Relaxed crystal structures

Lu2FeS4 (I41/amd), relaxed in r2SCAN:
{"group": "I4_1/amd", "origin": 2, "cell": {"a": 7.672, "c": 10.685}, "sites": [["Fe", "4a", 0, 0.75, 0.125], ["Lu", "8d", 0, 0, 0.5], ["S", "16h", 0, 0.4923, 0.2501]]}

GdLuS3 (Pnma), relaxed in r2SCAN:
{"group": "Pnma", "cell": {"a": 7.163, "b": 9.816, "c": 6.547}, "sites": [["Gd", "4c", 0.0959, 0.25, 0.9603], ["Lu", "4b", 0, 0, 0.5], ["S", "4c", 0.4426, 0.25, 0.1509], ["S", "8d", 0.3148, 0.0758, 0.6764]]}

Gd2LuScS6 (P21/c), relaxed in r2SCAN:
{"group": "P2_1/n", "cell": {"a": 6.483, "b": 7.108, "c": 9.672, "beta": 89.36}, "sites": [["Gd", "4e", 0.9606, 0.0978, 0.2481], ["Lu", "2b", 0.5, 0, 0], ["Sc", "2c", 0, 0.5, 0], ["S", "4e", 0.1456, 0.4488, 0.2453], ["S", "4e", 0.6812, 0.318, 0.0722], ["S", "4e", 0.8278, 0.8115, 0.0718]]}

Gd2LuAlS6 (P21/c), relaxed in r2SCAN:
{"group": "P2_1/n", "cell": {"a": 6.409, "b": 6.982, "c": 9.468, "beta": 88.82}, "sites": [["Gd", "4e", 0.9628, 0.0974, 0.2446], ["Lu", "2b", 0.5, 0, 0], ["Al", "2c", 0, 0.5, 0], ["S", "4e", 0.1342, 0.4596, 0.2369], ["S", "4e", 0.6926, 0.3244, 0.0654], ["S", "4e", 0.8315, 0.8037, 0.0654]]}

Gd2LuCoS6 (P21/c), relaxed in r2SCAN:
{"group": "P2_1/n", "cell": {"a": 6.327, "b": 6.893, "c": 9.281, "beta": 88.08}, "sites": [["Gd", "4e", 0.9618, 0.0984, 0.2445], ["Lu", "2b", 0.5, 0, 0], ["Co", "2c", 0, 0.5, 0], ["S", "4e", 0.1263, 0.4669, 0.2303], ["S", "4e", 0.6969, 0.3261, 0.0587], ["S", "4e", 0.8366, 0.796, 0.0605]]}

Gd2LuRhS6 (P21/c), relaxed in r2SCAN:
{"group": "P2_1/n", "cell": {"a": 6.383, "b": 6.969, "c": 9.365, "beta": 87.24}, "sites": [["Gd", "4e", 0.9578, 0.1016, 0.2434], ["Lu", "2b", 0.5, 0, 0], ["Rh", "2c", 0, 0.5, 0], ["S", "4e", 0.1372, 0.4603, 0.2333], ["S", "4e", 0.6877, 0.3225, 0.0636], ["S", "4e", 0.8355, 0.8025, 0.0619]]}
